Relaxed crystal structures

Lu3Pt2Ga9 (Immm), relaxed in r2SCAN:
{"group": "Immm", "cell": {"a": 4.128, "b": 9.927, "c": 12.08}, "sites": [["Lu", "2a", 0, 0, 0], ["Lu", "4i", 0, 0, 0.3224], ["Pt", "4h", 0, 0.2237, 0.5], ["Ga", "2d", 0.5, 0, 0.5], ["Ga", "8l", 0, 0.2816, 0.1312], ["Ga", "8l", 0, 0.3765, 0.3329]]}

Lu3Pt2Ga9 (Imm2), relaxed in r2SCAN:
{"group": "Imm2", "cell": {"a": 4.182, "b": 12.245, "c": 9.878}, "sites": [["Lu", "2a", 0, 0, 0], ["Lu", "4d", 0, 0.3114, 0.0275], ["Ga", "2b", 0, 0.5, 0.2272], ["Ga", "2b", 0, 0.5, 0.8196], ["Ga", "2a", 0, 0, 0.5364], ["Ga", "4d", 0, 0.1444, 0.2902], ["Ga", "4d", 0, 0.1607, 0.7432], ["Pt", "4d", 0, 0.3373, 0.3788], ["Ga", "4d", 0, 0.3507, 0.6251]]}

TbZrPt6 (P4/mmm), relaxed in r2SCAN:
{"group": "P4/mmm", "cell": {"a": 4.058, "c": 8.123}, "sites": [["Tb", "1a", 0, 0, 0], ["Zr", "1b", 0, 0, 0.5], ["Pt", "1c", 0.5, 0.5, 0], ["Pt", "1d", 0.5, 0.5, 0.5], ["Pt", "4i", 0, 0.5, 0.2588]]}

CaTbPt6 (P4/mmm), relaxed in r2SCAN:
{"group": "P4/mmm", "cell": {"a": 4.089, "c": 8.148}, "sites": [["Tb", "1a", 0, 0, 0], ["Ca", "1b", 0, 0, 0.5], ["Pt", "1c", 0.5, 0.5, 0], ["Pt", "1d", 0.5, 0.5, 0.5], ["Pt", "4i", 0, 0.5, 0.2506]]}

Mg3Pt12Sb (P4/mmm), relaxed in r2SCAN:
{"group": "P4/mmm", "cell": {"a": 3.945, "c": 15.935}, "sites": [["Mg", "1a", 0, 0, 0], ["Mg", "2g", 0, 0, 0.2439], ["Pt", "1c", 0.5, 0.5, 0], ["Pt", "1d", 0.5, 0.5, 0.5], ["Pt", "2h", 0.5, 0.5, 0.2458], ["Pt", "4i", 0, 0.5, 0.1225], ["Pt", "4i", 0, 0.5, 0.3682], ["Sb", "1b", 0, 0, 0.5]]}

K3Pt4Cd4 (I-43m), relaxed in r2SCAN:
{"group": "I-43m", "cell": {"a": 8.289}, "sites": [["K", "6b", 0, 0.5, 0.5], ["Pt", "8c", 0.1174, 0.1174, 0.1174], ["Cd", "8c", 0.3004, 0.3004, 0.3004]]}

K3Pt4Cd4 (I-43m), relaxed in r2SCAN:
{"group": "I-43m", "cell": {"a": 8.398}, "sites": [["K", "6b", 0, 0.5, 0.5], ["Cd", "8c", 0.1399, 0.1399, 0.1399], ["Pt", "8c", 0.3211, 0.3211, 0.3211]]}

La4PtIn12 (Im-3m), relaxed in r2SCAN:
{"group": "Im-3m", "cell": {"a": 9.592}, "sites": [["La", "8c", 0.25, 0.25, 0.25], ["Pt", "2a", 0, 0, 0], ["In", "12d", 0.25, 0, 0.5], ["In", "12e", 0.2852, 0, 0]]}

TbZrPt6 (Fm-3m), relaxed in r2SCAN:
{"group": "Fm-3m", "cell": {"a": 8.115}, "sites": [["Tb", "4a", 0, 0, 0], ["Zr", "4b", 0.5, 0.5, 0.5], ["Pt", "24d", 0, 0.25, 0.25]]}
